Relaxed structures from a DFT study of MoCl5 adsorbed on Si-terminated Mo3Si(110)

They can include metastable forms and reference structures, such as a clean host or a free molecule. Learned potentials proposed many of the starting structures, and made any amorphous part.

A slab (Cl5Mo49Si24), relaxed in rev-vdW-DF2 with the first 32 atoms held:
78
Lattice="11.9807 0 0 -3.9936 11.2955 0 0 0 25" pbc="T T F"
Si 5.99 0 6
Si 9.984 1.412 6
Si 1.997 2.824 6
Si 5.99 4.236 6
Si -1.997 5.648 6
Si 1.997 7.06 6
Si 5.99 8.472 6
Si -1.997 9.884 6
Mo 0.499 0.706 6.865
Mo 3.494 0.706 6.865
Mo -0.499 3.53 6.865
Mo 8.486 3.53 6.865
Mo 4.493 6.354 6.865
Mo 7.488 6.354 6.865
Mo 0.499 9.178 6.865
Mo 3.494 9.178 6.865
Mo 7.987 0.706 7.729
Mo 5.99 2.118 7.729
Mo 3.994 3.53 7.729
Mo 1.997 4.942 7.729
Mo 0 6.354 7.729
Mo -1.997 7.766 7.729
Mo 7.987 9.178 7.729
Mo 5.99 10.589 7.729
Mo 1.498 2.118 8.594
Mo 10.483 2.118 8.594
Mo 6.489 4.942 8.594
Mo 9.485 4.942 8.594
Mo 2.496 7.766 8.594
Mo 5.491 7.766 8.594
Mo -1.498 10.589 8.594
Mo 1.498 10.589 8.594
Si 0 0.008 9.427
Si 3.984 1.399 9.441
Si 0 4.224 9.443
Si 7.981 7.05 9.427
Si 0.017 8.483 9.442
Si 3.975 9.872 9.443
Si 7.985 2.82 9.461
Si 4 5.647 9.45
Mo 9.41 0.632 10.305
Mo 6.512 0.796 10.338
Mo 5.446 3.45 10.307
Mo 2.569 3.602 10.315
Mo 1.464 6.264 10.324
Mo -1.429 6.437 10.318
Mo -2.549 9.084 10.314
Mo 6.555 9.255 10.314
Mo 1.977 0.672 11.113
Mo 8.006 4.958 11.139
Mo -0.013 2.099 11.152
Mo 9.995 3.536 11.159
Mo 5.997 6.365 11.158
Mo 3.993 7.762 11.168
Mo 1.998 9.176 11.178
Mo 0.002 10.572 11.179
Mo 0.444 4.868 12.106
Mo 8.456 7.709 12.107
Mo -0.458 7.813 12.118
Mo 4.442 10.507 12.066
Mo 7.536 10.644 12.107
Mo 4.425 1.978 12.153
Mo 7.581 2.25 12.209
Mo 3.581 5.064 12.175
Si 1.951 2.899 12.647
Si 6.001 4.203 12.645
Si 9.947 1.315 12.668
Si -1.953 5.703 12.696
Si 1.94 6.985 12.708
Si 6.038 8.536 12.685
Si -2.04 9.822 12.691
Si 6.049 0.046 12.781
Cl 3.186 1.716 14.442
Mo 5.517 2.529 14.485
Cl 4.192 4.766 14.636
Cl 7.917 2.763 14.673
Cl 6.05 0.035 15.004
Cl 5.278 2.706 16.817

A slab (Cl5Mo49Si24, net moment 0.6 μB), relaxed in rev-vdW-DF2 with the first 32 atoms held:
78
Lattice="11.9807 0 0 -3.9936 11.2955 0 0 0 25" pbc="T T F"
Si 5.99 0 6
Si 9.984 1.412 6
Si 1.997 2.824 6
Si 5.99 4.236 6
Si -1.997 5.648 6
Si 1.997 7.06 6
Si 5.99 8.472 6
Si -1.997 9.884 6
Mo 0.499 0.706 6.865
Mo 3.494 0.706 6.865
Mo -0.499 3.53 6.865
Mo 8.486 3.53 6.865
Mo 4.493 6.354 6.865
Mo 7.488 6.354 6.865
Mo 0.499 9.178 6.865
Mo 3.494 9.178 6.865
Mo 7.987 0.706 7.729
Mo 5.99 2.118 7.729
Mo 3.994 3.53 7.729
Mo 1.997 4.942 7.729
Mo 0 6.354 7.729
Mo -1.997 7.766 7.729
Mo 7.987 9.178 7.729
Mo 5.99 10.589 7.729
Mo 1.498 2.118 8.594
Mo 10.483 2.118 8.594
Mo 6.489 4.942 8.594
Mo 9.485 4.942 8.594
Mo 2.496 7.766 8.594
Mo 5.491 7.766 8.594
Mo -1.498 10.589 8.594
Mo 1.498 10.589 8.594
Si 3.979 1.4 9.436
Si 7.996 2.834 9.436
Si -0.008 4.225 9.436
Si 4.008 5.66 9.436
Si 0.002 8.491 9.434
Si 3.991 9.865 9.434
Si 0.006 0.003 9.46
Si 7.981 7.057 9.46
Mo 9.44 0.617 10.288
Mo 6.538 0.8 10.31
Mo 5.43 3.449 10.322
Mo 2.558 3.611 10.322
Mo 1.449 6.26 10.31
Mo -1.453 6.442 10.288
Mo -2.577 9.119 10.33
Mo 6.571 9.237 10.33
Mo 1.999 0.696 11.181
Mo 0.008 2.129 11.151
Mo 9.984 3.53 11.154
Mo 7.979 4.93 11.151
Mo 5.988 6.364 11.181
Mo 3.992 7.761 11.153
Mo 1.997 9.178 11.151
Mo 0.002 10.594 11.153
Mo -0.43 7.827 12.03
Mo 4.423 10.528 12.03
Mo 4.448 2.063 12.111
Mo 7.519 2.181 12.114
Mo 0.468 4.879 12.114
Mo 3.539 4.997 12.111
Mo 8.372 7.659 12.252
Mo 7.602 10.697 12.252
Si 9.887 1.362 12.647
Si -1.9 5.698 12.647
Si 6.033 0.069 12.677
Si 2.038 2.881 12.7
Si 5.949 4.179 12.7
Si 1.954 6.991 12.677
Si 6.001 8.559 12.739
Si -2.008 9.797 12.739
Cl 11.576 0.253 14.649
Cl 8.391 6.808 14.649
Mo 7.987 9.178 14.569
Cl 5.562 8.606 14.931
Cl -1.57 9.753 14.931
Cl 7.987 9.177 16.939

A slab (Cl5Mo49Si24), relaxed in rev-vdW-DF2 with the first 32 atoms held:
78
Lattice="11.9807 0 0 -3.9936 11.2955 0 0 0 25" pbc="T T F"
Si 5.99 0 6
Si 9.984 1.412 6
Si 1.997 2.824 6
Si 5.99 4.236 6
Si -1.997 5.648 6
Si 1.997 7.06 6
Si 5.99 8.472 6
Si -1.997 9.884 6
Mo 0.499 0.706 6.865
Mo 3.494 0.706 6.865
Mo -0.499 3.53 6.865
Mo 8.486 3.53 6.865
Mo 4.493 6.354 6.865
Mo 7.488 6.354 6.865
Mo 0.499 9.178 6.865
Mo 3.494 9.178 6.865
Mo 7.987 0.706 7.729
Mo 5.99 2.118 7.729
Mo 3.994 3.53 7.729
Mo 1.997 4.942 7.729
Mo 0 6.354 7.729
Mo -1.997 7.766 7.729
Mo 7.987 9.178 7.729
Mo 5.99 10.589 7.729
Mo 1.498 2.118 8.594
Mo 10.483 2.118 8.594
Mo 6.489 4.942 8.594
Mo 9.485 4.942 8.594
Mo 2.496 7.766 8.594
Mo 5.491 7.766 8.594
Mo -1.498 10.589 8.594
Mo 1.498 10.589 8.594
Si 3.986 1.4 9.436
Si 8.004 2.832 9.434
Si -0.006 4.219 9.434
Si 4 5.664 9.434
Si 7.971 7.051 9.434
Si 0.007 8.484 9.436
Si 0.002 0.007 9.461
Si 3.992 9.876 9.46
Mo 9.457 0.61 10.329
Mo 6.558 0.776 10.289
Mo 5.419 3.452 10.309
Mo 2.552 3.614 10.322
Mo 1.442 6.269 10.321
Mo -1.425 6.431 10.309
Mo -2.564 9.107 10.288
Mo 6.517 9.273 10.331
Mo 2.006 0.716 11.151
Mo -0.009 2.117 11.181
Mo 9.988 3.534 11.152
Mo 7.987 4.941 11.152
Mo 5.986 6.349 11.152
Mo 4.003 7.766 11.179
Mo 1.988 9.167 11.15
Mo 0 10.589 11.157
Mo 7.522 2.204 12.031
Mo 8.451 7.679 12.029
Mo 4.444 2.066 12.114
Mo 0.464 4.882 12.112
Mo 3.53 5.002 12.112
Mo -0.45 7.817 12.115
Mo 4.437 10.447 12.253
Mo 7.545 10.73 12.255
Si 6.009 0.108 12.652
Si 9.907 1.378 12.737
Si 2.037 2.881 12.701
Si 5.939 4.173 12.677
Si -1.945 5.711 12.677
Si 1.957 7.002 12.7
Si 6.065 8.503 12.738
Si -2.015 9.774 12.651
Mo 5.99 10.588 14.545
Cl 3.622 10.165 14.641
Cl -3.621 11.008 14.643
Cl 9.7 1.767 14.925
Cl 6.265 8.107 14.923
Cl 5.992 10.587 16.918

A slab (Cl5Mo49Si24, net moment 0.9 μB), relaxed in rev-vdW-DF2 with the first 32 atoms held:
78
Lattice="11.9807 0 0 -3.9936 11.2955 0 0 0 25" pbc="T T F"
Si 5.99 0 6
Si 9.984 1.412 6
Si 1.997 2.824 6
Si 5.99 4.236 6
Si -1.997 5.648 6
Si 1.997 7.06 6
Si 5.99 8.472 6
Si -1.997 9.884 6
Mo 0.499 0.706 6.865
Mo 3.494 0.706 6.865
Mo -0.499 3.53 6.865
Mo 8.486 3.53 6.865
Mo 4.493 6.354 6.865
Mo 7.488 6.354 6.865
Mo 0.499 9.178 6.865
Mo 3.494 9.178 6.865
Mo 7.987 0.706 7.729
Mo 5.99 2.118 7.729
Mo 3.994 3.53 7.729
Mo 1.997 4.942 7.729
Mo 0 6.354 7.729
Mo -1.997 7.766 7.729
Mo 7.987 9.178 7.729
Mo 5.99 10.589 7.729
Mo 1.498 2.118 8.594
Mo 10.483 2.118 8.594
Mo 6.489 4.942 8.594
Mo 9.485 4.942 8.594
Mo 2.496 7.766 8.594
Mo 5.491 7.766 8.594
Mo -1.498 10.589 8.594
Mo 1.498 10.589 8.594
Si 3.991 1.386 9.44
Si 0.003 4.24 9.403
Si 4.005 5.65 9.422
Si 7.963 7.049 9.44
Si -0.002 8.483 9.422
Si 11.973 0.01 9.455
Si 8 2.82 9.455
Si 3.999 9.891 9.467
Mo 6.605 0.77 10.335
Mo 5.468 3.409 10.309
Mo 2.569 3.612 10.308
Mo 1.434 6.263 10.314
Mo -1.444 6.45 10.308
Mo -2.602 9.115 10.309
Mo 6.511 9.308 10.335
Mo 9.447 0.654 10.396
Mo 0.051 2.157 11.094
Mo 10.004 3.591 11.095
Mo 5.973 6.321 11.142
Mo 3.971 7.727 11.142
Mo 1.968 9.144 11.142
Mo -0.025 10.562 11.142
Mo 1.982 0.691 11.173
Mo 7.978 4.923 11.173
Mo 4.446 2.023 12.078
Mo 0.456 4.881 12.098
Mo 3.543 4.987 12.111
Mo 8.412 7.69 12.078
Mo -0.473 7.827 12.111
Mo 4.368 10.414 12.217
Mo 7.637 2.156 12.324
Mo 7.475 10.743 12.322
Si 5.961 0.024 12.636
Si 6.023 8.452 12.636
Si 10.207 1.728 12.748
Si 2.052 2.883 12.682
Si 5.94 4.14 12.674
Si -1.959 5.72 12.682
Si 1.946 6.988 12.69
Si -2.07 9.805 12.674
Mo 9.341 0.502 14.616
Cl 3.965 9.844 14.649
Cl 7.466 2.023 14.78
Cl 7.407 10.535 14.779
Cl 10.777 2.535 14.9
Cl 9.282 0.418 16.974
